Relaxed structures from a DFT study of interstitial H near the interface of amorphous Al2O3 on amorphous InGa3Zn2O8

They can include metastable forms and reference structures, such as a clean host or a free molecule. Learned potentials proposed many of the starting structures, and made any amorphous part.

A periodic cell (Al52Ga30HIn10O158Zn20, charge -1), relaxed in r2SCAN:
271
Lattice="11 0 0 0 11 0 0 0 25.3497" pbc="T T T"
Ga 8.338 3.878 0.15
O 7.933 9.209 0.274
O 0.324 9.852 0.27
In 2.527 3.912 0.364
O 5.615 7.134 0.7
Zn 3.556 0.689 0.783
Ga 9.613 9.037 0.897
Zn 8.178 0.936 1.047
Ga 5.546 5.178 0.981
Ga 3.461 7.299 0.998
O 8.903 5.386 1.139
O 5.758 3.148 1.222
O 3.691 5.424 1.159
In 10.937 6.146 1.215
O 1.513 7.629 1.175
O 8.976 2.751 1.562
O 2.798 2.37 1.69
Zn 10.988 2.869 1.712
O 3.22 10.009 1.736
O 0.354 0.985 1.75
Zn 1.419 9.519 1.932
O 6.684 0.417 2.051
O 9.153 10.504 2.125
O 9.871 7.737 2.323
O 0.649 4.513 2.403
H 4.476 0.81 2.534
Ga 5.739 1.898 2.588
Zn 8.275 6.353 2.739
O 6.041 5.508 2.8
O 3.934 7.723 2.755
Ga 10.392 0.345 3.196
Zn 8.492 3.608 3.218
O 7.288 7.956 3.158
Ga 5.621 7.302 3.302
In 7.349 9.98 3.331
Ga 3.869 10.162 3.439
Ga 2.77 2.115 3.486
O 0.392 9.773 3.637
O 4.524 2.726 3.934
Zn 4.735 4.676 3.899
O 7.097 2.396 3.954
O 0.953 6.778 3.962
Ga 10.645 8.047 3.979
Ga 1.213 4.893 4.124
O 2.716 0.453 4.189
O 9.977 1.832 4.248
O 8.719 5.165 4.252
Zn 2.807 7.216 4.292
O 5.451 9.865 4.321
O 1.66 3.019 4.608
O 3.078 5.278 4.726
O 8.602 10.675 4.919
O 3.008 9 4.987
Ga 8.271 1.521 5.165
O 5.201 7.284 5.155
Zn 1.585 10.3 5.17
Ga 5.539 2.546 5.52
O 5.923 4.359 5.628
O 9.965 7.994 5.656
Zn 10.721 2.927 5.793
O 0.499 4.749 5.888
Ga 4.667 8.925 5.902
O 6.679 1.255 6.223
In 7.836 5.022 6.174
O 8.776 2.895 6.44
Zn 4.806 5.931 6.408
In 2.45 3.902 6.525
Zn 10.733 6.363 6.636
O 4.09 2.506 6.731
In 9.088 9.598 6.679
O 0.511 10.3 6.716
O 4.548 10.489 6.965
O 7.064 9.196 7.224
O 0.955 2.472 7.427
Ga 6.314 10.855 7.403
O 9.151 5.79 7.505
O 1.298 7.089 7.538
Zn 1.498 0.612 7.742
O 6.303 6.056 7.676
O 3.646 5.137 7.752
O 4.197 8.086 7.765
Ga 0.816 8.778 7.822
O 8.83 0.28 8.069
Ga 4.443 1.953 8.434
In 8.01 2.242 8.395
O 10.07 8.908 8.512
Ga 3.852 9.812 8.63
O 6.108 1.182 8.747
Zn 2.893 6.751 8.704
In 6.156 7.856 8.778
O 3.139 0.768 8.871
Ga 5.415 4.861 8.918
O 2.021 9.573 8.906
O 7.093 3.999 9.067
Ga 0.346 2.749 9.183
Zn 8.735 5.123 9.244
O 9.618 3.22 9.499
O 5.45 9.721 9.636
O 0.236 0.889 9.706
O 4.482 3.321 9.662
O 1.595 3.968 9.805
Ga 9.584 10.925 9.764
Ga 9.471 7.925 9.943
O 4.828 6.324 9.97
O 7.743 7.374 10.021
Zn 1.912 0.073 10.354
O 10.018 6.234 10.375
Zn 6.291 0.245 10.567
O 8.206 0.968 10.578
O 2.074 6.96 10.617
Ga 3.064 3.364 10.812
O 9.813 9.483 11.011
In 0.732 5.424 11.145
O 2.971 9.827 11.337
O 2.444 1.77 11.525
In 9.127 2.568 11.632
Zn 7.855 6.299 11.732
Ga 4.446 6.367 11.771
Ga 2.196 8.304 11.902
O 10.973 3.53 11.972
O 3.518 4.683 12.044
O 5.312 1.026 12.064
O 8.217 4.446 12.14
O 6.092 6.872 12.432
Zn 3.674 0.174 12.527
O 10.297 1.083 12.829
Ga 1.077 1.557 12.805
Ga 9.863 9.106 12.855
O 3.505 7.479 12.973
O 8.523 7.822 12.976
O 0.644 8.335 13.016
O 0.616 5.647 13.274
Ga 6.188 1.859 13.406
O 1.973 0.079 13.515
Ga 6.762 8.227 13.54
O 8.032 2.108 13.62
O 5.992 3.672 13.664
Al 0.07 4.049 13.688
Zn 4.112 4.13 13.76
Al 7.834 4.078 13.826
O 6.592 10.025 13.771
O 1.31 2.854 14.06
Al 0.716 7.052 14.278
O 9.731 10.019 14.445
Ga 9.46 0.938 14.584
O 9.559 4.015 14.592
O 7.521 5.596 14.786
Al 3.766 7.497 14.814
O 4.231 5.7 15.01
O 5.535 1.35 15.115
O 5.794 7.609 15.089
O 3.399 9.3 15.086
Al 2.038 10.476 15.145
O 2.116 6.785 15.257
O 10.362 7.276 15.348
Al 6.506 10.835 15.307
O 3.325 3.423 15.498
Al 5.904 5.783 15.618
Al 8.796 6.489 15.733
Al 1.491 2.508 15.836
O 8.096 0.363 15.91
O 10.578 1.894 15.882
Al 2.581 5.124 15.876
O 2.339 0.959 16.038
Al 9.986 8.995 15.959
O 0.717 9.659 16.041
O 0.889 4.276 16.094
O 8.3 8.215 16.084
Al 4.828 2.689 16.164
Al 9.888 3.562 16.388
O 5.866 4.116 16.471
O 5.782 9.8 16.509
Al 6.631 8.21 16.739
Al 4.117 9.361 16.729
O 8.168 2.857 16.942
O 9.053 5.17 16.922
O 4.121 7.649 17.005
O 6.753 6.368 17.167
Al 7.389 4.403 17.356
Al 8.061 1.199 17.481
O 2.723 5.307 17.617
O 2.964 10.198 17.639
O 4.403 1.937 17.66
O 1.641 2.529 17.802
Al 1.215 9.622 17.775
Al 2.776 1.021 17.927
O 10.276 9.112 18.1
O 10.398 3.449 18.208
Al 1.273 4.34 18.237
Al 2.964 6.98 18.152
O 1.496 7.952 18.213
O 6.634 0.597 18.328
O 9.461 0.806 18.49
O 0.21 5.731 18.548
O 6.947 8.533 18.463
O 0.99 0.197 18.6
Al 0.025 1.797 18.564
Al 9.567 5.047 18.948
Al 7.345 6.827 18.931
Al 10.851 7.427 18.941
O 7.608 4.768 19.074
O 9.091 6.857 19.081
Al 5.236 1.536 19.209
Al 6.478 10.047 19.401
Al 9.559 10.24 19.358
O 4.82 9.341 19.645
O 3.505 0.921 19.672
O 3.549 6.811 19.786
O 1.955 4.25 20.027
O 6.068 2.889 20.114
O 6.043 6.422 20.066
O 8.065 10.074 20.24
O 0.565 1.877 20.276
Al 1.091 0.136 20.501
Al 6.229 4.68 20.505
O 5.813 0.444 20.621
Al 5.001 7.817 20.64
O 2.21 9.733 20.587
O 9.891 4.678 20.663
O 0.305 7.483 20.653
Al 3.894 10.458 20.699
Al 3.025 5.477 20.792
O 10.545 10.307 20.786
Al 1.411 3.039 21.223
O 4.452 4.569 21.34
Al 6.659 1.801 21.483
Al 0.15 5.817 21.527
Al 1.839 8.138 21.528
O 6.362 8.556 21.584
O 1.91 6.239 21.921
O 3.696 8.215 21.889
Al 7.699 9.553 21.908
O 8.345 2.312 21.964
O 7.263 4.853 22.008
Al 8.953 4.21 22.123
O 2.78 2.426 22.23
O 1.119 0.368 22.302
O 0.536 3.987 22.387
O 4.029 10.915 22.505
Al 4.219 3.377 22.634
Al 10.728 10.149 22.609
O 9.863 6.047 22.718
O 9.193 9.04 22.725
O 5.708 2.45 22.833
O 7.182 0.078 22.867
O 0.921 8.797 23.029
Al 2.596 0.813 23.067
Al 8.508 1.298 23.445
Al 6.627 5.735 23.424
O 5.057 6.359 23.362
Al 9.313 7.451 23.549
Al 4.311 7.897 23.486
Al 5.466 10.795 23.61
O 10.021 0.445 23.89
O 9.331 3.821 23.902
O 7.644 7.058 24.006
Al 0.089 3.939 24.053
O 5.49 9.111 24.157
O 4.096 3.502 24.387
O 2.978 7.987 24.639
O 2.177 0.579 24.726
O 7.609 2 24.812
Al 5.738 2.589 24.778
O 6.653 4.552 24.81
Al 1.152 8.339 24.771
O 5.091 0.901 24.912
O 0.961 5.137 24.989
O 10.376 7.641 24.965
O 0.5 2.569 25.074
Al 6.691 8.155 25.087
Al 0.47 0.724 25.25

A periodic cell (Al52Ga30HIn10O158Zn20, charge +1), relaxed in r2SCAN:
271
Lattice="11 0 0 0 11 0 0 0 25.3497" pbc="T T T"
Ga 8.376 3.841 0.236
O 7.897 9.363 0.224
O 0.311 9.918 0.313
In 2.487 3.931 0.406
Zn 3.628 0.971 0.565
Zn 7.571 0.307 0.703
H 3.614 9.58 0.81
Ga 5.599 5.198 0.977
O 5.888 7.137 0.96
Ga 9.598 9.076 0.961
O 3.723 5.448 1.144
Ga 3.179 7.192 1.062
O 5.771 3.143 1.211
O 8.889 5.418 1.187
In 10.884 6.142 1.212
O 1.395 7.633 1.184
O 3.37 10.195 1.526
O 8.99 2.777 1.631
O 2.932 2.356 1.689
Zn 10.933 2.854 1.73
O 0.322 0.957 1.784
Zn 1.41 10.239 1.968
O 8.964 10.543 2.136
O 6.27 0.314 2.159
O 0.781 4.467 2.322
O 9.839 7.76 2.346
Ga 6.046 2.052 2.628
O 3.897 7.903 2.67
O 5.987 5.411 2.836
Zn 8.308 6.388 2.838
Ga 5.624 7.241 3.107
Ga 10.181 0.373 3.245
Zn 8.7 3.634 3.301
O 7.27 7.959 3.305
Ga 3.854 9.762 3.399
Ga 2.823 2.013 3.469
In 7.283 9.993 3.481
O 0.325 9.844 3.602
O 2.666 0.211 3.725
O 4.637 2.439 3.888
O 1.033 6.732 3.904
Ga 10.759 8.053 3.936
O 7.261 2.422 3.958
Zn 4.786 4.514 3.966
Ga 1.267 4.813 4.074
O 9.982 1.916 4.281
O 8.735 5.195 4.334
Zn 2.87 7.114 4.44
O 5.391 9.851 4.369
O 1.739 2.889 4.598
O 3.101 5.141 4.669
O 8.715 10.704 4.887
O 5.003 7.22 5.011
O 2.968 8.964 5.009
Zn 1.588 10.333 5.094
Ga 8.299 1.528 5.251
Ga 5.495 2.401 5.596
O 10.075 8.004 5.617
O 5.903 4.215 5.655
O 0.534 4.697 5.813
Zn 10.701 2.922 5.887
Ga 4.672 8.882 5.942
O 6.669 1.107 6.147
In 7.819 4.97 6.243
Zn 4.832 5.907 6.367
O 8.764 2.854 6.533
In 2.451 3.869 6.535
Zn 10.767 6.334 6.588
O 4.02 2.403 6.725
In 9.111 9.542 6.671
O 0.584 10.324 6.674
O 4.553 10.472 6.968
O 7.062 9.134 7.111
O 0.96 2.48 7.448
O 1.393 7.066 7.401
O 9.225 5.728 7.492
Ga 6.332 10.79 7.477
O 6.331 6.038 7.592
O 3.68 5.11 7.714
O 4.248 8.054 7.737
Ga 0.876 8.747 7.734
Zn 1.504 0.608 7.764
O 8.781 0.203 8.09
O 10.137 8.825 8.432
Ga 4.429 1.927 8.451
In 8.036 2.227 8.51
Ga 3.863 9.792 8.629
O 6.12 1.212 8.717
Zn 2.901 6.718 8.691
In 6.205 7.822 8.748
O 3.147 0.727 8.883
Ga 5.437 4.845 8.896
O 2.042 9.508 8.888
O 7.127 4.034 9.03
Ga 0.375 2.753 9.221
Zn 8.791 5.146 9.264
O 9.655 3.234 9.544
O 5.554 9.758 9.517
O 4.493 3.317 9.641
O 0.251 0.872 9.678
O 1.622 3.973 9.816
Ga 9.584 10.944 9.786
O 4.875 6.321 9.928
Ga 9.536 7.913 9.905
O 7.808 7.326 9.95
Zn 1.914 0.034 10.353
O 10.084 6.24 10.382
Zn 6.303 0.274 10.57
O 8.218 1.031 10.56
O 2.128 6.932 10.599
Ga 3.089 3.358 10.819
O 9.82 9.484 10.967
In 0.768 5.409 11.197
O 3.038 9.809 11.289
O 2.451 1.753 11.484
In 9.173 2.612 11.684
Zn 7.875 6.327 11.725
Ga 4.463 6.374 11.739
Ga 2.222 8.303 11.869
O 5.322 1.047 12.049
O 3.556 4.685 12.028
O 0.02 3.542 12.06
O 8.215 4.473 12.128
O 6.104 6.92 12.384
Zn 3.681 0.181 12.507
O 10.3 1.057 12.798
Ga 1.074 1.56 12.765
Ga 9.88 9.127 12.832
O 8.529 7.855 12.948
O 3.518 7.481 12.95
O 0.658 8.348 12.974
O 0.69 5.661 13.297
Ga 6.199 1.883 13.396
O 1.976 0.06 13.469
Ga 6.767 8.254 13.523
O 8.046 2.124 13.613
O 6.003 3.693 13.666
Al 0.172 4.077 13.836
Zn 4.12 4.146 13.761
Al 7.844 4.11 13.821
O 6.594 10.05 13.758
O 1.387 2.796 14.035
Al 0.743 7.09 14.268
O 9.737 10.033 14.43
Ga 9.468 0.95 14.571
O 9.556 4.041 14.588
O 7.523 5.624 14.786
Al 3.778 7.519 14.782
O 4.23 5.722 15.003
O 5.542 1.375 15.106
O 5.794 7.631 15.075
O 3.412 9.317 15.072
Al 2.042 10.486 15.109
O 2.133 6.843 15.268
O 10.372 7.299 15.322
Al 6.509 10.858 15.295
O 3.332 3.45 15.509
Al 5.903 5.807 15.616
Al 8.813 6.507 15.715
Al 1.531 2.523 15.81
O 8.099 0.387 15.903
O 10.582 1.917 15.877
O 0.866 4.311 15.88
Al 2.57 5.161 15.856
Al 9.992 9.01 15.938
O 2.348 0.957 16.031
O 0.729 9.668 16.023
O 8.307 8.228 16.077
Al 4.841 2.716 16.154
Al 9.879 3.586 16.375
O 5.872 4.144 16.474
O 5.788 9.828 16.506
Al 6.633 8.232 16.722
Al 4.121 9.376 16.71
O 9.063 5.206 16.933
O 8.177 2.894 16.958
O 4.143 7.671 17.032
O 6.747 6.393 17.174
Al 7.389 4.444 17.359
Al 8.069 1.23 17.465
O 2.675 5.328 17.606
O 4.407 1.964 17.651
O 2.991 10.209 17.655
O 1.651 2.58 17.762
Al 1.23 9.638 17.751
Al 2.785 1.039 17.899
O 10.285 9.134 18.095
O 10.43 3.49 18.195
Al 2.97 7 18.157
O 1.504 7.979 18.237
O 6.639 0.649 18.332
Al 1.298 4.355 18.332
O 6.948 8.573 18.448
O 9.46 0.825 18.487
Al 0.03 1.816 18.525
O 1.01 0.222 18.575
O 0.231 5.751 18.607
Al 9.567 5.084 18.947
Al 7.349 6.869 18.92
Al 10.86 7.463 18.955
O 7.602 4.812 19.085
O 9.098 6.894 19.087
Al 5.232 1.596 19.201
Al 9.544 10.249 19.341
Al 6.484 10.099 19.353
O 3.503 0.964 19.665
O 4.861 9.37 19.718
O 3.553 6.83 19.802
O 6.033 2.965 20.126
O 2 4.252 20.065
O 6.073 6.492 20.109
O 0.579 1.898 20.243
O 8.045 10.061 20.239
Al 1.097 0.149 20.465
Al 6.25 4.747 20.522
O 5.816 0.511 20.63
O 2.24 9.752 20.626
O 9.872 4.72 20.677
O 0.293 7.524 20.684
Al 5.003 7.851 20.695
Al 3.907 10.522 20.681
Al 3.03 5.514 20.831
O 10.548 10.319 20.759
Al 1.409 3.036 21.232
O 4.469 4.667 21.449
Al 6.651 1.878 21.466
Al 0.13 5.848 21.524
Al 1.839 8.149 21.557
O 6.312 8.574 21.757
O 1.878 6.242 21.944
Al 7.698 9.557 21.906
O 8.334 2.351 21.972
O 7.268 4.904 22.045
O 3.687 8.137 21.97
Al 8.96 4.233 22.148
O 2.792 2.439 22.235
O 1.103 0.396 22.275
O 0.502 3.957 22.391
O 4.03 10.915 22.51
Al 10.728 10.159 22.573
Al 4.212 3.405 22.671
O 9.203 9.049 22.706
O 5.724 2.504 22.846
O 9.885 6.036 22.777
O 7.209 0.071 22.886
Al 2.58 0.817 23.029
O 0.924 8.827 23.074
Al 8.521 1.337 23.445
Al 6.65 5.755 23.48
Al 9.326 7.475 23.545
Al 5.496 10.759 23.545
Al 4.297 7.922 23.579
O 5.086 6.401 23.692
O 10.034 0.471 23.866
O 9.317 3.787 23.943
Al 0.079 3.968 24.057
O 7.673 7.088 24.052
O 5.452 9.138 24.29
O 4.08 3.453 24.439
O 2.146 0.6 24.697
Al 5.805 2.622 24.75
O 6.694 4.518 24.828
O 2.985 8.13 24.776
Al 1.09 8.416 24.838
O 5.22 0.882 24.88
O 7.617 1.916 24.869
O 0.961 5.176 24.979
O 10.309 7.727 25
O 0.522 2.608 25.107
Al 6.703 8.152 25.122
Al 0.403 0.775 25.178

A periodic cell (Al52Ga30HIn10O158Zn20, charge +1), relaxed in r2SCAN:
271
Lattice="11 0 0 0 11 0 0 0 25.3497" pbc="T T T"
O 7.903 9.435 0.123
Ga 8.362 3.837 0.229
O 0.238 9.921 0.262
In 2.51 3.923 0.441
Zn 7.531 0.345 0.742
Zn 3.586 0.679 0.663
O 6.1 7.13 0.758
Ga 9.565 9.1 0.905
Ga 5.562 5.161 1.02
O 3.719 5.535 1.105
Ga 3.147 7.317 1.141
O 5.768 3.179 1.231
O 8.887 5.41 1.179
In 10.877 6.164 1.19
O 1.36 7.738 1.263
H 5.553 7.636 1.391
O 8.988 2.774 1.628
O 2.962 2.293 1.671
Zn 10.937 2.857 1.711
O 3.195 10.113 1.697
O 0.318 0.951 1.782
Zn 1.34 9.958 1.926
O 8.916 10.534 2.144
O 6.229 0.334 2.211
O 0.779 4.49 2.292
O 9.783 7.786 2.287
O 4.232 7.934 2.541
Ga 5.977 2.079 2.655
Zn 8.241 6.384 2.771
O 5.892 5.498 2.878
Ga 10.181 0.389 3.196
Zn 8.681 3.627 3.292
O 7.226 7.932 3.294
Ga 3.829 9.745 3.38
Ga 2.783 1.969 3.451
In 7.237 9.973 3.503
Ga 5.585 7.233 3.614
O 0.294 9.857 3.616
O 4.585 2.548 3.882
Ga 10.642 8.083 3.906
O 7.216 2.455 3.969
Zn 4.644 4.584 3.986
O 0.883 6.733 3.976
O 2.871 0.285 4.089
Ga 1.212 4.819 4.056
O 9.924 1.893 4.287
O 8.664 5.203 4.309
O 5.366 9.689 4.411
O 1.701 2.931 4.537
O 2.999 5.231 4.776
O 8.633 10.691 4.925
O 2.928 8.851 4.994
Zn 1.596 10.333 5.098
Ga 8.227 1.509 5.236
Zn 2.326 7.055 5.287
O 5.105 7.171 5.368
Ga 5.429 2.421 5.58
O 9.913 8.007 5.569
O 5.84 4.237 5.669
O 0.422 4.674 5.793
Zn 10.625 2.894 5.885
Ga 4.569 8.864 6.006
O 6.571 1.082 6.102
In 7.768 4.947 6.21
O 8.676 2.832 6.544
In 2.35 3.821 6.514
Zn 10.619 6.346 6.472
Zn 4.756 5.743 6.568
O 0.528 10.309 6.649
O 3.982 2.422 6.742
In 9.075 9.561 6.701
O 4.466 10.43 7.028
O 1.407 7.133 7.101
O 7.037 9.154 7.203
O 0.907 2.424 7.437
Ga 6.245 10.792 7.448
O 9.157 5.7 7.481
O 3.411 5.105 7.745
Ga 0.845 8.75 7.692
Zn 1.501 0.559 7.758
O 6.294 5.915 7.758
O 4.17 8.036 7.879
O 8.852 0.203 8.14
O 10.124 8.675 8.369
Ga 4.406 1.942 8.456
In 8.047 2.197 8.54
O 6.105 1.212 8.698
Ga 3.819 9.779 8.739
Zn 2.873 6.684 8.751
In 6.168 7.818 8.787
O 3.125 0.746 8.915
O 1.967 9.54 8.864
Ga 0.399 2.723 9.225
Ga 5.597 4.809 9.155
O 7.217 3.965 9.3
Zn 8.846 5.102 9.27
O 9.689 3.208 9.549
O 5.518 9.757 9.584
O 0.25 0.877 9.742
O 4.503 3.327 9.659
O 1.614 3.959 9.841
Ga 9.511 7.91 9.904
Ga 9.582 10.978 9.858
O 4.874 6.287 10.026
O 7.774 7.374 9.997
Zn 1.891 0.053 10.384
O 10.054 6.232 10.39
O 2.025 6.955 10.549
Zn 6.292 0.269 10.578
O 8.195 1.041 10.594
Ga 3.088 3.369 10.837
O 9.843 9.478 10.957
In 0.733 5.39 11.212
O 3.039 9.796 11.244
O 2.465 1.76 11.503
In 9.165 2.636 11.696
Zn 7.903 6.341 11.743
Ga 4.503 6.358 11.833
Ga 2.211 8.294 11.845
O 5.318 1.049 12.059
O 0.018 3.538 12.093
O 3.551 4.686 12.058
O 8.233 4.494 12.159
O 6.136 6.91 12.447
Zn 3.678 0.174 12.495
O 10.293 1.047 12.791
Ga 1.065 1.565 12.764
Ga 9.897 9.142 12.837
O 3.506 7.491 12.945
O 8.55 7.871 12.959
O 0.666 8.354 12.97
O 0.686 5.67 13.3
O 1.972 0.047 13.45
Ga 6.203 1.883 13.403
O 8.049 2.131 13.625
Ga 6.797 8.266 13.556
O 6.005 3.696 13.66
Zn 4.116 4.118 13.781
Al 7.846 4.117 13.839
O 6.607 10.062 13.769
Al 0.19 4.086 13.878
O 1.405 2.789 14.034
Al 0.744 7.1 14.27
O 9.744 10.039 14.439
Ga 9.469 0.953 14.575
O 9.556 4.049 14.602
O 7.523 5.63 14.802
Al 3.779 7.531 14.794
O 4.232 5.731 14.991
O 5.548 1.383 15.115
O 5.798 7.643 15.09
O 3.426 9.332 15.066
Al 2.05 10.492 15.1
O 2.135 6.855 15.267
O 10.378 7.305 15.33
Al 6.513 10.866 15.308
O 3.339 3.454 15.52
Al 5.9 5.819 15.623
Al 8.82 6.511 15.721
Al 1.542 2.529 15.807
O 0.876 4.326 15.835
O 8.104 0.394 15.91
O 10.585 1.927 15.872
Al 2.573 5.172 15.85
O 2.355 0.961 16.021
Al 9.999 9.016 15.953
O 0.743 9.668 16.015
O 8.309 8.232 16.077
Al 4.846 2.72 16.166
Al 9.862 3.583 16.379
O 5.868 4.154 16.476
O 5.796 9.832 16.516
Al 6.641 8.237 16.736
Al 4.129 9.383 16.712
O 9.061 5.212 16.94
O 8.167 2.903 16.958
O 4.131 7.674 17.015
O 6.743 6.399 17.186
Al 7.383 4.457 17.364
Al 8.062 1.239 17.471
O 2.671 5.332 17.6
O 4.407 1.97 17.659
O 1.657 2.595 17.747
Al 1.24 9.645 17.743
O 2.996 10.216 17.65
Al 2.787 1.044 17.897
O 10.284 9.143 18.073
O 10.436 3.497 18.178
Al 2.968 7.004 18.154
O 1.503 7.985 18.232
O 6.634 0.655 18.333
Al 1.305 4.36 18.343
O 9.468 0.842 18.472
Al 0.034 1.825 18.509
O 6.953 8.575 18.461
O 1.014 0.234 18.554
O 0.234 5.756 18.598
Al 9.569 5.088 18.938
Al 7.352 6.872 18.935
Al 10.861 7.466 18.949
O 7.604 4.814 19.088
O 9.102 6.898 19.084
Al 5.231 1.598 19.21
Al 9.557 10.268 19.324
Al 6.481 10.102 19.364
O 3.491 0.97 19.667
O 4.848 9.375 19.697
O 3.564 6.828 19.79
O 6.04 2.958 20.135
O 2 4.26 20.07
O 6.078 6.489 20.122
O 0.589 1.914 20.221
O 8.059 10.106 20.22
Al 1.11 0.165 20.448
Al 6.257 4.74 20.527
O 5.808 0.506 20.629
O 2.233 9.756 20.605
O 9.886 4.704 20.657
O 0.297 7.517 20.674
Al 5.014 7.863 20.691
O 10.561 10.336 20.739
Al 3.9 10.521 20.679
Al 3.047 5.518 20.827
Al 1.414 3.033 21.236
O 4.479 4.662 21.441
Al 6.649 1.867 21.481
Al 0.157 5.825 21.499
Al 1.835 8.161 21.541
O 6.343 8.612 21.698
O 1.893 6.247 21.934
O 3.686 8.161 21.95
Al 7.714 9.601 21.882
O 8.335 2.352 21.974
O 7.286 4.881 22.04
Al 8.983 4.218 22.138
O 1.11 0.429 22.25
O 2.793 2.461 22.252
O 0.498 3.953 22.39
O 4.014 10.937 22.498
Al 10.735 10.205 22.561
Al 4.216 3.421 22.681
O 9.919 6.018 22.75
O 9.216 9.081 22.682
O 7.194 0.098 22.88
O 5.709 2.487 22.86
Al 2.575 0.836 23.042
O 0.913 8.85 23.044
Al 8.515 1.36 23.461
Al 6.672 5.745 23.464
Al 9.39 7.484 23.469
Al 5.465 10.795 23.542
O 5.126 6.432 23.613
Al 4.241 7.899 23.573
O 10.036 0.506 23.852
O 9.323 3.783 23.946
O 7.727 7.099 23.935
Al 0.09 3.977 24.064
O 5.418 9.144 24.221
O 4.096 3.499 24.446
O 2.13 0.574 24.692
O 2.906 7.999 24.73
Al 5.753 2.608 24.772
Al 1.088 8.423 24.802
O 5.177 0.874 24.913
O 7.585 1.934 24.88
O 6.69 4.561 24.854
Al 6.779 8.236 24.886
O 0.974 5.181 24.991
O 10.328 7.705 24.963
O 0.536 2.614 25.109
Al 0.412 0.778 25.2
